Relaxed structures: Fm-3m Au(100) on Pm-3m MgAu(100)

5 cells of Au(100) on 4 of MgAu(100), with [031] along [010]; the film is strained by +0.1% and +0.1% in the plane and −0.2% along its normal. The learned potential PET-MAD placed the film on the substrate, for up to three pairs of terminations. DFT then relaxed up to 6 Å on each side of the interface, with the rest of the substrate held and the rest of the film rigid, and the same atoms of each slab alone.

The interface (Au46Mg16), relaxed in r2SCAN+rVV10:
62
Lattice="6.5066 0 0 0 6.5066 0 0 0 38.4" pbc="T T F"
Au 1.624 1.624 7.318
Au 4.877 1.624 7.318
Au 1.624 4.878 7.318
Au 4.877 4.878 7.318
Mg 3.251 3.252 8.782
Mg 6.504 3.252 8.782
Mg 3.251 6.505 8.782
Mg 6.504 6.505 8.782
Au 1.627 1.628 10.489
Au 4.88 1.628 10.489
Au 1.627 4.881 10.489
Au 4.88 4.881 10.489
Mg 0 0 12.096
Mg 3.253 0 12.096
Mg 0 3.253 12.096
Mg 3.253 3.253 12.096
Au 1.623 1.62 13.731
Au 4.884 1.611 13.71
Au 1.636 4.885 13.737
Au 4.873 4.89 13.731
Mg 3.25 0.025 15.404
Mg 3.276 3.234 15.365
Mg 6.501 3.251 15.356
Mg 6.503 6.489 15.395
Au 1.595 1.666 16.817
Au 4.868 4.853 16.816
Au 4.913 1.607 17.147
Au 1.669 4.857 17.091
Mg 6.185 3.566 18.739
Mg 0.382 0.346 18.765
Mg 2.961 2.851 18.76
Mg 3.683 6.144 18.788
Au 4.919 1.608 20.429
Au 1.067 2.864 20.848
Au 6.172 5.436 20.843
Au 2.246 0.328 20.857
Au 3.635 4.257 20.861
Au 0.302 0.934 22.884
Au 3.006 2.248 22.889
Au 5.567 3.493 22.885
Au 1.651 4.845 22.907
Au 4.253 6.195 22.889
Au 2.29 0.293 24.927
Au 1.019 2.884 24.927
Au 3.613 4.206 24.927
Au 6.204 5.478 24.927
Au 4.909 1.589 24.951
Au 0.353 0.935 26.974
Au 2.955 2.236 26.974
Au 5.558 3.538 26.974
Au 1.654 4.839 26.974
Au 4.257 6.14 26.974
Au 2.299 0.276 29.038
Au 4.902 1.577 29.038
Au 0.998 2.878 29.038
Au 3.6 4.179 29.038
Au 6.203 5.481 29.038
Au 0.347 0.927 31.072
Au 2.95 2.228 31.072
Au 5.553 3.53 31.072
Au 1.649 4.831 31.072
Au 4.251 6.132 31.072

The strained slab of Fm-3m Au(100) alone (Au30), relaxed in r2SCAN+rVV10:
30
Lattice="6.5066 0 0 0 6.5066 0 0 0 24" pbc="T T F"
Au 2.314 0.285 6.941
Au 4.917 1.585 6.941
Au 1.014 2.886 6.941
Au 3.617 4.189 6.941
Au 6.218 5.488 6.941
Au 0.361 0.933 8.949
Au 2.965 2.236 8.95
Au 1.663 4.838 8.948
Au 4.265 6.14 8.95
Au 5.567 3.535 8.95
Au 2.31 0.282 10.991
Au 4.913 1.583 10.992
Au 1.01 2.884 10.991
Au 3.612 4.186 10.991
Au 6.215 5.486 10.991
Au 0.355 0.929 13.03
Au 2.958 2.231 13.03
Au 5.561 3.532 13.03
Au 1.657 4.833 13.03
Au 4.26 6.135 13.03
Au 2.302 0.27 15.094
Au 4.904 1.571 15.094
Au 1 2.872 15.094
Au 3.603 4.173 15.094
Au 6.206 5.475 15.094
Au 0.35 0.921 17.128
Au 2.953 2.222 17.128
Au 5.555 3.524 17.128
Au 1.651 4.825 17.128
Au 4.254 6.126 17.128

The interface (Au46Mg16), relaxed in r2SCAN+rVV10:
62
Lattice="6.5066 0 0 0 6.5066 0 0 0 38.4" pbc="T T F"
Mg 3.25 0.001 7.343
Mg 6.503 0.001 7.343
Mg 3.25 3.254 7.343
Mg 6.503 3.254 7.343
Au 1.626 1.627 8.818
Au 4.879 1.627 8.818
Au 1.626 4.881 8.818
Au 4.879 4.881 8.818
Mg 3.252 0.002 10.513
Mg 6.506 0.002 10.513
Mg 3.252 3.255 10.513
Mg 6.506 3.255 10.513
Au 1.627 1.627 12.115
Au 4.88 1.627 12.115
Au 1.627 4.88 12.115
Au 4.88 4.88 12.115
Mg 3.264 3.267 13.761
Mg 6.496 3.264 13.764
Mg 3.267 6.491 13.761
Mg 6.492 6.496 13.764
Au 1.636 1.622 15.319
Au 4.868 1.629 15.405
Au 1.628 4.885 15.406
Au 4.879 4.875 15.42
Mg 3.199 0.046 17.039
Mg 0.046 0.061 17.019
Mg 0.06 3.195 17.017
Mg 3.196 3.2 17.038
Au 4.894 4.871 18.307
Au 4.881 1.63 18.464
Au 1.609 4.886 18.463
Au 1.617 1.624 18.741
Au 3.548 0.923 20.76
Au 6.19 2.361 20.761
Au 2.332 3.569 20.758
Au 0.893 6.21 20.762
Au 4.86 4.896 20.919
Au 5.522 0.37 22.843
Au 1.612 1.639 22.825
Au 4.209 2.909 22.843
Au 0.342 4.236 22.843
Au 2.881 5.549 22.844
Au 3.56 0.978 24.887
Au 6.17 2.299 24.887
Au 2.272 3.586 24.887
Au 4.864 4.891 24.869
Au 0.95 6.196 24.887
Au 5.514 0.334 26.926
Au 1.61 1.635 26.926
Au 4.213 2.937 26.926
Au 0.309 4.238 26.926
Au 2.911 5.539 26.926
Au 3.556 0.976 28.99
Au 6.159 2.277 28.99
Au 2.255 3.578 28.99
Au 4.857 4.88 28.99
Au 0.953 6.181 28.99
Au 5.509 0.326 31.023
Au 1.605 1.627 31.023
Au 4.207 2.929 31.023
Au 0.303 4.23 31.023
Au 2.906 5.531 31.023
